Relaxed structures: Fm-3m TaC(100) on P21/m NbSe3(10-1)

11 cells of TaC(100) on 2 of NbSe3(10-1), with [013] along [010]; the film is strained by +2.8% and −2.1% in the plane and +0.1% along its normal. The learned potential PET-MAD placed the film on the substrate, for up to three pairs of terminations. DFT then relaxed up to 6 Å on each side of the interface, with the rest of the substrate held and the rest of the film rigid, and the same atoms of each slab alone.

The interface (66 C, 24 Nb, 72 Se and 66 Ta atoms), relaxed in r2SCAN+rVV10:
228
Lattice="-6.9922 0 0 -3.4961 -15.7132 0 0 0 44.8" pbc="T T F"
Se -6.121 -5.278 7.016
Se -2.625 -5.278 7.016
Se -7.868 -15.428 7.819
Se -4.372 -15.428 7.819
Se -7.863 -12.676 7.816
Se -4.367 -12.676 7.816
Se -4.373 -2.624 7.945
Se -0.877 -2.624 7.945
Se -7.867 -10.219 8.065
Se -4.37 -10.219 8.065
Se -6.12 -7.105 8.53
Se -2.624 -7.105 8.53
Nb -7.868 -5.155 9.008
Nb -4.372 -5.155 9.008
Nb -6.119 -1.075 9.216
Nb -2.623 -1.075 9.216
Nb -6.117 -11.581 9.503
Nb -2.621 -11.581 9.503
Se -9.614 -14.158 10.416
Se -6.118 -14.158 10.416
Se -6.119 -3.785 10.421
Se -2.623 -3.785 10.421
Se -6.12 -9.102 10.698
Se -2.624 -9.102 10.698
Se -4.372 -1.011 11.203
Se -0.876 -1.011 11.203
Se -7.865 -11.672 11.487
Se -4.369 -11.672 11.487
Se -7.865 -6.352 11.488
Se -4.369 -6.352 11.488
Nb -7.866 -14.249 12.39
Nb -4.37 -14.249 12.39
Nb -7.866 -9.058 12.684
Nb -4.37 -9.058 12.684
Nb -6.118 -4.979 12.896
Nb -2.622 -4.979 12.896
Se -4.37 -3.022 13.339
Se -0.874 -3.022 13.339
Se -9.614 -15.619 13.818
Se -6.118 -15.619 13.818
Se -6.118 -7.508 13.976
Se -2.622 -7.508 13.976
Se -9.614 -13.159 14.089
Se -6.118 -13.159 14.089
Se -6.118 -10.425 14.104
Se -2.622 -10.425 14.104
Se -7.866 -4.834 14.882
Se -4.37 -4.834 14.882
Se -6.118 -1.91 16.501
Se -2.622 -1.91 16.501
Se -7.866 -12.032 17.28
Se -4.37 -12.032 17.28
Se -7.866 -9.298 17.295
Se -4.37 -9.298 17.295
Se -7.866 -14.949 17.407
Se -4.37 -14.949 17.407
Se -7.866 -6.838 17.566
Se -4.37 -6.838 17.566
Se -6.118 -3.722 18.044
Se -2.622 -3.722 18.044
Nb -4.37 -1.765 18.488
Nb -0.874 -1.765 18.488
Nb -9.614 -13.399 18.7
Nb -6.118 -13.399 18.7
Nb -6.118 -8.208 18.993
Nb -2.622 -8.208 18.993
Se -6.147 -10.787 19.89
Se -6.107 -0.358 19.859
Se -2.626 -0.369 19.857
Se -2.665 -10.792 20.018
Se -6.1 -5.731 20.202
Se -2.574 -5.734 20.188
Se -7.85 -13.314 20.68
Se -4.421 -13.348 20.716
Se -4.338 -3.015 20.887
Se -7.868 -8.29 20.998
Se -4.363 -8.307 21
Se -0.844 -2.906 20.999
Nb -7.767 -10.885 21.942
Nb -4.578 -10.897 21.967
Nb -4.293 -5.678 22.145
Nb -7.847 -5.626 22.18
Nb -5.914 -1.546 22.283
Nb -2.748 -1.538 22.298
Se -7.834 -15.172 22.686
Se -4.349 -15.334 22.792
Se -9.657 -12.276 23.311
Se -2.672 -4.031 23.448
Se -6.032 -4.153 23.524
Se -6.206 -9.599 23.593
Se -6.028 -7.032 23.572
Se -6.211 -12.203 23.658
Se -2.709 -9.909 23.66
Se -2.515 -6.967 23.725
Se -0.775 -1.612 24.097
Se -4.353 -1.288 24.285
C -10.071 -15.422 26.623
C -7.208 -14.017 26.587
C -4.334 -12.584 26.599
C -8.468 -11.151 26.613
C -5.602 -9.716 26.624
C -2.768 -8.303 26.632
C -6.912 -6.873 26.607
C -4.052 -5.445 26.601
C -1.183 -4.012 26.604
Ta -9.286 -13.282 26.746
Ta -6.405 -11.897 26.676
Ta -3.533 -10.399 26.732
Ta -1.987 -6.207 26.695
Ta -6.122 -4.703 26.704
Ta -3.245 -3.349 26.744
C -5.325 -2.602 26.664
C -2.444 -1.14 26.694
Ta -5.131 -14.715 26.785
Ta -7.665 -9.031 26.765
Ta -4.851 -7.555 26.759
Ta -7.389 -1.836 26.758
Ta -4.491 -0.399 26.768
C -5.142 -14.725 28.85
C -9.283 -13.3 28.832
C -6.412 -11.872 28.824
C -3.543 -10.429 28.835
C -7.682 -9.004 28.841
C -4.835 -7.585 28.839
C -1.977 -6.158 28.825
C -6.107 -4.732 28.825
C -3.242 -3.297 28.838
Ta -10.064 -15.461 28.901
Ta -7.195 -13.964 28.894
Ta -4.361 -12.555 28.887
Ta -8.453 -11.151 28.885
Ta -5.638 -9.783 28.887
Ta -2.758 -8.294 28.892
Ta -6.91 -6.854 28.888
Ta -4.026 -5.406 28.881
Ta -1.173 -4.009 28.882
Ta -5.319 -2.607 28.892
C -7.373 -1.869 28.884
Ta -2.458 -1.184 28.905
C -4.505 -0.43 28.888
Ta -3.551 -10.43 31.05
Ta -7.685 -9.008 31.048
Ta -4.829 -7.575 31.049
C -10.07 -15.434 31.117
Ta -5.141 -14.719 31.053
C -7.212 -14.013 31.11
Ta -9.282 -13.306 31.052
C -4.344 -12.575 31.107
Ta -6.414 -11.869 31.053
C -8.486 -11.161 31.106
C -5.618 -9.72 31.107
C -2.767 -8.305 31.11
C -6.893 -6.864 31.104
Ta -1.978 -6.18 31.052
C -4.038 -5.447 31.105
Ta -6.106 -4.73 31.054
C -1.175 -4.014 31.107
Ta -3.242 -3.314 31.054
C -5.305 -2.588 31.115
Ta -7.361 -1.847 31.066
C -2.447 -1.16 31.12
Ta -4.514 -0.446 31.07
Ta -10.072 -15.441 33.316
C -5.146 -14.727 33.316
Ta -7.212 -14.013 33.316
C -9.277 -13.298 33.316
Ta -4.351 -12.584 33.316
C -6.417 -11.87 33.316
Ta -8.483 -11.156 33.316
C -3.557 -10.441 33.316
Ta -5.622 -9.727 33.316
C -7.688 -9.013 33.316
Ta -2.762 -8.299 33.316
C -4.828 -7.584 33.316
Ta -6.894 -6.87 33.316
C -1.968 -6.156 33.316
Ta -4.033 -5.442 33.316
C -6.099 -4.728 33.316
Ta -1.173 -4.013 33.316
C -3.239 -3.299 33.316
Ta -5.305 -2.585 33.316
C -7.371 -1.871 33.316
Ta -2.444 -1.156 33.316
C -4.51 -0.442 33.316
Ta -5.145 -14.725 35.487
Ta -9.277 -13.296 35.487
Ta -6.416 -11.868 35.487
Ta -3.556 -10.44 35.487
Ta -7.688 -9.011 35.487
Ta -4.827 -7.583 35.487
Ta -1.967 -6.154 35.487
Ta -6.099 -4.726 35.487
Ta -3.238 -3.297 35.487
Ta -7.37 -1.869 35.487
Ta -4.509 -0.44 35.487
C -10.072 -15.438 35.561
C -7.211 -14.01 35.561
C -4.351 -12.581 35.561
C -8.482 -11.153 35.561
C -5.622 -9.724 35.561
C -2.762 -8.296 35.561
C -6.893 -6.867 35.561
C -4.033 -5.439 35.561
C -1.172 -4.01 35.561
C -5.304 -2.582 35.561
C -2.444 -1.153 35.561
Ta -10.068 -15.435 37.617
Ta -7.207 -14.006 37.617
Ta -4.347 -12.578 37.617
Ta -8.479 -11.149 37.617
Ta -5.618 -9.721 37.617
Ta -2.758 -8.293 37.617
Ta -6.889 -6.864 37.617
Ta -4.029 -5.436 37.617
Ta -1.169 -4.007 37.617
Ta -5.3 -2.579 37.617
Ta -2.44 -1.15 37.617
C -5.141 -14.723 37.84
C -9.273 -13.294 37.84
C -6.412 -11.866 37.84
C -3.552 -10.437 37.84
C -7.684 -9.009 37.84
C -4.823 -7.58 37.84
C -1.963 -6.152 37.84
C -6.095 -4.723 37.84
C -3.234 -3.295 37.84
C -7.366 -1.867 37.84
C -4.506 -0.438 37.84

The strained slab of Fm-3m TaC(100) alone (66 C and 66 Ta atoms), relaxed in r2SCAN+rVV10:
132
Lattice="-6.9922 0 0 -3.4961 -15.7132 0 0 0 25.6" pbc="T T F"
C -10.06 -15.495 7.176
C -7.199 -14.067 7.176
C -4.339 -12.638 7.176
C -8.471 -11.21 7.176
C -5.61 -9.781 7.176
C -2.75 -8.353 7.176
C -6.882 -6.924 7.176
C -4.021 -5.496 7.176
C -1.161 -4.067 7.176
C -5.293 -2.639 7.176
C -2.432 -1.21 7.176
Ta -5.134 -14.781 7.375
Ta -9.265 -13.352 7.375
Ta -6.405 -11.924 7.375
Ta -3.544 -10.495 7.375
Ta -7.676 -9.067 7.375
Ta -4.816 -7.638 7.375
Ta -1.955 -6.21 7.375
Ta -6.087 -4.782 7.375
Ta -3.227 -3.353 7.375
Ta -7.358 -1.925 7.375
Ta -4.498 -0.496 7.375
C -5.134 -14.781 9.441
C -9.266 -13.353 9.441
C -6.405 -11.924 9.441
C -3.545 -10.496 9.441
C -7.676 -9.067 9.441
C -4.816 -7.639 9.441
C -1.956 -6.21 9.441
C -6.087 -4.782 9.441
C -3.227 -3.353 9.441
C -7.359 -1.925 9.441
C -4.498 -0.496 9.441
Ta -10.06 -15.495 9.502
Ta -7.2 -14.067 9.502
Ta -4.339 -12.638 9.502
Ta -8.471 -11.21 9.502
Ta -5.611 -9.781 9.502
Ta -2.75 -8.353 9.502
Ta -6.882 -6.924 9.502
Ta -4.021 -5.496 9.502
Ta -1.161 -4.067 9.502
Ta -5.293 -2.639 9.502
Ta -2.432 -1.21 9.502
Ta -5.134 -14.78 11.65
Ta -9.266 -13.352 11.65
Ta -6.405 -11.923 11.65
Ta -3.545 -10.495 11.65
Ta -7.676 -9.066 11.65
Ta -4.816 -7.638 11.65
Ta -1.956 -6.21 11.65
Ta -6.087 -4.781 11.65
Ta -3.227 -3.353 11.65
Ta -7.359 -1.924 11.65
Ta -4.498 -0.496 11.65
C -10.06 -15.494 11.707
C -7.2 -14.066 11.707
C -4.339 -12.637 11.707
C -8.471 -11.209 11.707
C -5.611 -9.781 11.707
C -2.75 -8.352 11.707
C -6.882 -6.924 11.707
C -4.021 -5.495 11.707
C -1.161 -4.067 11.707
C -5.293 -2.638 11.707
C -2.432 -1.21 11.707
Ta -10.06 -15.495 13.909
C -5.133 -14.781 13.909
Ta -7.199 -14.067 13.909
C -9.265 -13.353 13.909
Ta -4.339 -12.638 13.909
C -6.405 -11.924 13.909
Ta -8.471 -11.21 13.909
C -3.544 -10.496 13.909
Ta -5.61 -9.781 13.909
C -7.676 -9.067 13.909
Ta -2.75 -8.353 13.909
C -4.816 -7.639 13.909
Ta -6.882 -6.925 13.909
C -1.955 -6.21 13.909
Ta -4.021 -5.496 13.909
C -6.087 -4.782 13.909
Ta -1.161 -4.068 13.909
C -3.227 -3.353 13.909
Ta -5.293 -2.639 13.909
C -7.358 -1.925 13.909
Ta -2.432 -1.211 13.909
C -4.498 -0.496 13.909
Ta -5.133 -14.779 16.081
Ta -9.264 -13.351 16.081
Ta -6.404 -11.922 16.081
Ta -3.544 -10.494 16.081
Ta -7.675 -9.065 16.081
Ta -4.815 -7.637 16.081
Ta -1.955 -6.208 16.081
Ta -6.086 -4.78 16.081
Ta -3.226 -3.352 16.081
Ta -7.358 -1.923 16.081
Ta -4.497 -0.495 16.081
C -10.059 -15.492 16.155
C -7.199 -14.064 16.155
C -4.338 -12.636 16.155
C -8.47 -11.207 16.155
C -5.61 -9.779 16.155
C -2.749 -8.35 16.155
C -6.881 -6.922 16.155
C -4.021 -5.493 16.155
C -1.16 -4.065 16.155
C -5.292 -2.636 16.155
C -2.432 -1.208 16.155
Ta -10.055 -15.489 18.211
Ta -7.195 -14.061 18.211
Ta -4.335 -12.632 18.211
Ta -8.466 -11.204 18.211
Ta -5.606 -9.775 18.211
Ta -2.745 -8.347 18.211
Ta -6.877 -6.918 18.211
Ta -4.017 -5.49 18.211
Ta -1.156 -4.061 18.211
Ta -5.288 -2.633 18.211
Ta -2.428 -1.204 18.211
C -5.129 -14.777 18.433
C -9.261 -13.349 18.433
C -6.4 -11.92 18.433
C -3.54 -10.492 18.433
C -7.671 -9.063 18.433
C -4.811 -7.635 18.433
C -1.951 -6.206 18.433
C -6.082 -4.778 18.433
C -3.222 -3.349 18.433
C -7.354 -1.921 18.433
C -4.493 -0.492 18.433
